Relaxed structures: In0.375Ga0.625As0.125Sb0.875/Al0.1875Ga0.8125Sb on GaSb(001)

Each layer is strained to the substrate's lattice, and an alloy is one quasirandom cell.

Bulk In0.375Ga0.625As0.125Sb0.875, strained in its (001) plane (2 As, 10 Ga, 6 In and 14 Sb atoms), relaxed in r2SCAN+rVV10:
32
Lattice="8.6394 0 0 0 8.6394 0 0 0 12.6211" pbc="T T T"
Ga 4.426 4.368 0.926
In 8.536 4.366 0.917
In 4.417 8.59 0.92
In 8.535 8.581 0.919
Sb 2.259 4.341 2.436
As 6.376 4.343 2.457
Sb 2.157 8.626 2.543
As 6.474 8.622 2.563
Ga 6.442 2.191 3.853
Ga 6.441 6.453 3.851
Ga 2.19 2.196 3.987
Ga 2.189 6.449 3.992
Sb 8.61 2.26 5.411
Sb 8.607 6.39 5.371
Sb 4.344 2.158 5.516
Sb 4.346 6.479 5.475
Ga 4.332 4.346 7.019
Ga 8.626 4.354 7.012
Ga 4.333 8.609 7.028
In 8.63 8.619 7.029
Sb 2.16 4.398 8.541
Sb 6.479 4.402 8.539
Sb 2.264 8.559 8.655
Sb 6.379 8.554 8.651
In 6.443 2.196 10.209
Ga 2.199 6.44 10.235
Ga 6.448 6.44 10.199
In 2.206 2.197 10.261
Sb 8.616 6.473 11.7
Sb 4.354 6.376 11.817
Sb 8.614 2.153 11.892
Sb 4.358 2.261 12.012

A superlattice of the two layers (4 Al, 4 As, 35 Ga, 9 In and 44 Sb atoms), relaxed in r2SCAN:
96
Lattice="8.6394 0 0 0 8.6394 0 0 0 37.3192" pbc="T T T"
In 4.423 0.006 0.901
In 8.531 0.003 0.903
Ga 4.433 4.313 0.871
In 8.532 4.312 0.898
Sb 2.268 4.309 2.401
As 6.368 4.31 2.428
Sb 2.159 0.014 2.522
As 6.473 0.01 2.547
Ga 6.439 6.451 3.809
Ga 6.44 2.19 3.861
Ga 2.192 6.446 3.942
Ga 2.194 2.199 3.99
Sb 8.61 6.39 5.338
Sb 8.612 2.264 5.412
Sb 4.343 6.476 5.447
Sb 4.343 2.159 5.521
Ga 4.332 4.353 7.013
Ga 8.626 4.365 7.002
Ga 4.331 8.601 7.02
In 8.631 8.614 7.019
Sb 2.16 4.403 8.538
Sb 6.479 4.407 8.534
Sb 6.378 8.554 8.646
Sb 2.265 8.558 8.655
In 6.441 2.2 10.212
Ga 2.2 6.44 10.237
Ga 6.447 6.441 10.197
In 2.209 2.201 10.266
Sb 8.615 6.472 11.696
Sb 4.355 6.371 11.822
Sb 8.615 2.152 11.9
Sb 4.359 2.272 12.029
In 8.538 4.373 13.54
In 4.414 8.585 13.542
In 8.535 8.572 13.543
Ga 4.426 4.379 13.579
Sb 2.243 4.356 15.088
As 6.394 4.354 15.099
Sb 2.157 8.611 15.171
As 6.472 8.613 15.181
Ga 6.454 2.181 16.464
Ga 6.455 6.463 16.508
Ga 2.174 2.187 16.601
Ga 2.174 6.457 16.666
Sb 4.346 2.163 18.093
Sb 8.602 2.188 18.051
Sb 4.352 6.478 18.131
Sb 8.597 6.455 18.091
Ga 4.341 0.008 19.636
Al 8.614 0.009 19.595
Ga 4.34 4.313 19.639
Ga 8.612 4.313 19.633
Sb 2.159 0.006 21.137
Sb 2.157 4.315 21.143
Sb 6.477 0.007 21.182
Sb 6.475 4.314 21.19
Ga 2.165 2.16 22.687
Ga 6.471 2.159 22.714
Ga 2.165 6.48 22.678
Ga 6.471 6.481 22.704
Sb 0.005 2.158 24.223
Sb 4.312 2.159 24.243
Sb 0.004 6.481 24.216
Sb 4.313 6.48 24.237
Al 0.002 4.321 25.766
Ga 4.316 4.32 25.776
Al 0.002 8.638 25.768
Ga 4.316 8.638 25.779
Sb 2.166 4.32 27.314
Sb 6.472 4.319 27.314
Sb 2.164 8.638 27.315
Sb 6.473 8.638 27.315
Ga 2.166 2.16 28.845
Ga 2.166 6.478 28.846
Ga 6.472 2.16 28.853
Ga 6.472 6.478 28.854
Sb 0.007 2.158 30.379
Sb 4.313 2.157 30.384
Sb 0.007 6.479 30.379
Sb 4.313 6.481 30.385
Ga 0.009 4.319 31.906
Ga 4.312 4.319 31.907
Al 0.012 8.637 31.945
Ga 4.312 8.638 31.918
Sb 6.479 4.319 33.411
Sb 2.163 4.319 33.458
Sb 2.19 8.638 33.504
Sb 6.455 8.637 33.452
Ga 2.189 2.179 35.028
Ga 6.458 2.177 34.955
Ga 2.188 6.458 35.03
Ga 6.458 6.459 34.958
Sb 8.606 2.157 36.467
Sb 8.607 6.477 36.476
Sb 4.363 2.244 36.556
Sb 4.362 6.395 36.563
